Relaxed crystal structures

Mg2IrCu3 (P63/mmc), relaxed in r2SCAN:
{"group": "P6_3/mmc", "cell": {"a": 4.875, "c": 8.437}, "sites": [["Mg", "4f", "1/3", "2/3", 0.0536], ["Ir", "2a", 0, 0, 0], ["Cu", "6h", 0.8315, 0.663, 0.25]]}

Mg2IrCu3 (R-3m), relaxed in r2SCAN:
{"group": "R-3m", "cell": {"a": 4.82, "c": 12.933}, "sites": [["Mg", "6c", 0, 0, 0.372], ["Ir", "3a", 0, 0, 0], ["Cu", "9d", 0.5, 0, 0.5]]}

Mg2RhCu3 (R-3m), relaxed in r2SCAN:
{"group": "R-3m", "cell": {"a": 4.829, "c": 12.87}, "sites": [["Mg", "6c", 0, 0, 0.3732], ["Rh", "3a", 0, 0, 0], ["Cu", "9d", 0.5, 0, 0.5]]}

LiMg2IrAg2 (P-3m1), relaxed in r2SCAN:
{"group": "P-3m1", "cell": {"a": 4.453, "c": 5.535}, "sites": [["Ir", "1a", 0, 0, 0], ["Li", "1b", 0, 0, 0.5], ["Mg", "2d", "1/3", "2/3", 0.1538], ["Ag", "2d", "1/3", "2/3", 0.6604]]}

CaMgIrCu3 (R3m), relaxed in r2SCAN:
{"group": "R3m", "cell": {"a": 4.999, "c": 12.982}, "sites": [["Ir", "3a", 0, 0, 0], ["Ca", "3a", 0, 0, 0.3761], ["Mg", "3a", 0, 0, 0.6296], ["Cu", "9b", 0.4998, 0.5002, 0.5019]]}

Mg8Rh3IrCu12 (R-3m), relaxed in r2SCAN:
{"group": "R-3m", "cell": {"a": 9.655, "c": 12.883}, "sites": [["Ir", "3a", 0, 0, 0], ["Rh", "9e", 0.5, 0, 0], ["Mg", "6c", 0, 0, 0.3728], ["Mg", "18h", 0.5002, 0.4998, 0.373], ["Cu", "18g", 0.2496, 0, 0.5], ["Cu", "18h", 0.2499, 0.7501, 0.5002]]}

Mg14Rh6IrCu21 (R-3), relaxed in r2SCAN:
{"group": "R-3", "cell": {"a": 12.771, "c": 12.886}, "sites": [["Ir", "3a", 0, 0, 0], ["Rh", "18f", 0.2856, 0.8569, 0.0002], ["Mg", "6c", 0, 0, 0.373], ["Mg", "18f", 0.2858, 0.8572, 0.3733], ["Mg", "18f", 0.7142, 0.1432, 0.3729], ["Cu", "9d", 0.5, 0, 0.5], ["Cu", "18f", 0.1428, 0.9285, 0.4998], ["Cu", "18f", 0.3569, 0.0711, 0.5006], ["Cu", "18f", 0.4289, 0.786, 0.5003]]}

Li3Mg2Ir (R-3m), relaxed in r2SCAN:
{"group": "R-3m", "cell": {"a": 4.974, "c": 13.244}, "sites": [["Mg", "6c", 0, 0, 0.3661], ["Ir", "3a", 0, 0, 0], ["Li", "9d", 0.5, 0, 0.5]]}

Mg13RuRh6Cu21In (R3), relaxed in r2SCAN:
{"group": "R3", "cell": {"a": 12.78, "c": 12.913}, "sites": [["Ru", "3a", 0, 0, -0.0021], ["In", "3a", 0, 0, 0.3717], ["Mg", "3a", 0, 0, 0.6293], ["Rh", "9b", 0.2866, 0.8554, -0.0001], ["Rh", "9b", 0.7143, 0.1426, 0], ["Mg", "9b", 0.2853, 0.8574, 0.3735], ["Mg", "9b", 0.7147, 0.1426, 0.6242], ["Mg", "9b", 0.7149, 0.1427, 0.3719], ["Mg", "9b", 0.2861, 0.8581, 0.6269], ["Cu", "9b", 0.4998, -0.0003, 0.5004], ["Cu", "9b", 0.1435, 0.9286, 0.5017], ["Cu", "9b", 0.8567, 0.0717, 0.5013], ["Cu", "9b", 0.3572, 0.0711, 0.4996], ["Cu", "9b", 0.6431, 0.9287, 0.4992], ["Cu", "9b", 0.4289, 0.7861, 0.5006], ["Cu", "9b", 0.571, 0.2134, 0.495]]}

Mg14Rh6IrCu21 (P-1), relaxed in r2SCAN:
{"group": "P-1", "cell": {"a": 8.512, "b": 8.603, "c": 8.536, "alpha": 97.63, "beta": 97.57, "gamma": 97.18}, "sites": [["Cu", "1a", 0, 0, 0], ["Ir", "1b", 0, 0, 0.5], ["Cu", "1c", 0, 0.5, 0], ["Cu", "1d", 0.5, 0, 0], ["Rh", "2i", 0.2848, 0.568, 0.1411], ["Rh", "2i", 0.5642, 0.1416, 0.2848], ["Rh", "2i", 0.1427, 0.2905, 0.565], ["Mg", "2i", 0.3709, 0.3725, 0.3714], ["Mg", "2i", 0.6615, 0.9482, 0.5212], ["Mg", "2i", 0.9455, 0.5172, 0.6589], ["Mg", "2i", 0.5208, 0.6589, 0.947], ["Mg", "2i", 0.089, 0.8002, 0.2379], ["Mg", "2i", 0.7962, 0.2348, 0.0857], ["Mg", "2i", 0.2317, 0.0844, 0.7933], ["Cu", "2i", 0.6414, 0.2871, 0.5717], ["Cu", "2i", 0.2922, 0.5742, 0.6451], ["Cu", "2i", 0.5724, 0.6437, 0.287], ["Cu", "2i", 0.8515, 0.2157, 0.4213], ["Cu", "2i", 0.2118, 0.4266, 0.8521], ["Cu", "2i", 0.4245, 0.8542, 0.2115], ["Cu", "2i", 0.9337, 0.8577, 0.7254], ["Cu", "2i", 0.862, 0.7195, 0.9376], ["Cu", "2i", 0.7209, 0.9339, 0.8665]]}

Mg14Rh6IrCu21 (P1), relaxed in r2SCAN:
{"group": "P1", "cell": {"a": 8.524, "b": 8.507, "c": 8.612, "alpha": 97.2, "beta": 97.58, "gamma": 97.56}, "sites": [["Cu", "1a", 0, 0, 0], ["Cu", "1a", 0.0046, -0.0004, 0.4889], ["Cu", "1a", 0.0009, 0.4957, -0.0055], ["Cu", "1a", 0.497, -0.0019, -0.0049], ["Rh", "1a", 0.2867, 0.5661, 0.1353], ["Rh", "1a", 0.5689, 0.1391, 0.2793], ["Rh", "1a", 0.1428, 0.2845, 0.5606], ["Rh", "1a", 0.716, 0.4277, 0.8529], ["Rh", "1a", 0.4342, 0.8557, 0.7093], ["Rh", "1a", 0.8623, 0.7122, 0.4221], ["Mg", "1a", 0.3751, 0.3716, 0.3668], ["Mg", "1a", 0.634, 0.6288, 0.6275], ["Mg", "1a", 0.6641, 0.9442, 0.517], ["Mg", "1a", 0.9485, 0.518, 0.6559], ["Mg", "1a", 0.5166, 0.6555, 0.9396], ["Mg", "1a", 0.3453, 0.0539, 0.476], ["Mg", "1a", 0.0561, 0.4797, 0.3357], ["Mg", "1a", 0.4803, 0.3374, 0.0483], ["Mg", "1a", 0.09, 0.7945, 0.2279], ["Mg", "1a", 0.7976, 0.2322, 0.0832], ["Mg", "1a", 0.2285, 0.0814, 0.7877], ["Mg", "1a", 0.9116, 0.1954, 0.7583], ["Mg", "1a", 0.1979, 0.7637, 0.9019], ["Mg", "1a", 0.7665, 0.909, 0.1989], ["Cu", "1a", 0.6436, 0.2842, 0.5663], ["Cu", "1a", 0.2907, 0.5688, 0.6368], ["Cu", "1a", 0.5751, 0.6412, 0.2793], ["Cu", "1a", 0.3628, 0.7101, 0.4224], ["Cu", "1a", 0.7145, 0.4267, 0.352], ["Cu", "1a", 0.429, 0.3541, 0.7077], ["Cu", "1a", 0.8553, 0.2116, 0.4199], ["Cu", "1a", 0.2132, 0.4231, 0.8485], ["Cu", "1a", 0.4255, 0.8523, 0.2064], ["Cu", "1a", 0.1518, 0.785, 0.5633], ["Cu", "1a", 0.7877, 0.5682, 0.1381], ["Cu", "1a", 0.5725, 0.1431, 0.7831], ["Ir", "1a", 0.9354, 0.8609, 0.7149], ["Cu", "1a", 0.8614, 0.7165, 0.933], ["Cu", "1a", 0.7174, 0.9325, 0.8634], ["Cu", "1a", 0.067, 0.1392, 0.2743], ["Cu", "1a", 0.1397, 0.2786, 0.0617], ["Cu", "1a", 0.2793, 0.0653, 0.1353]]}
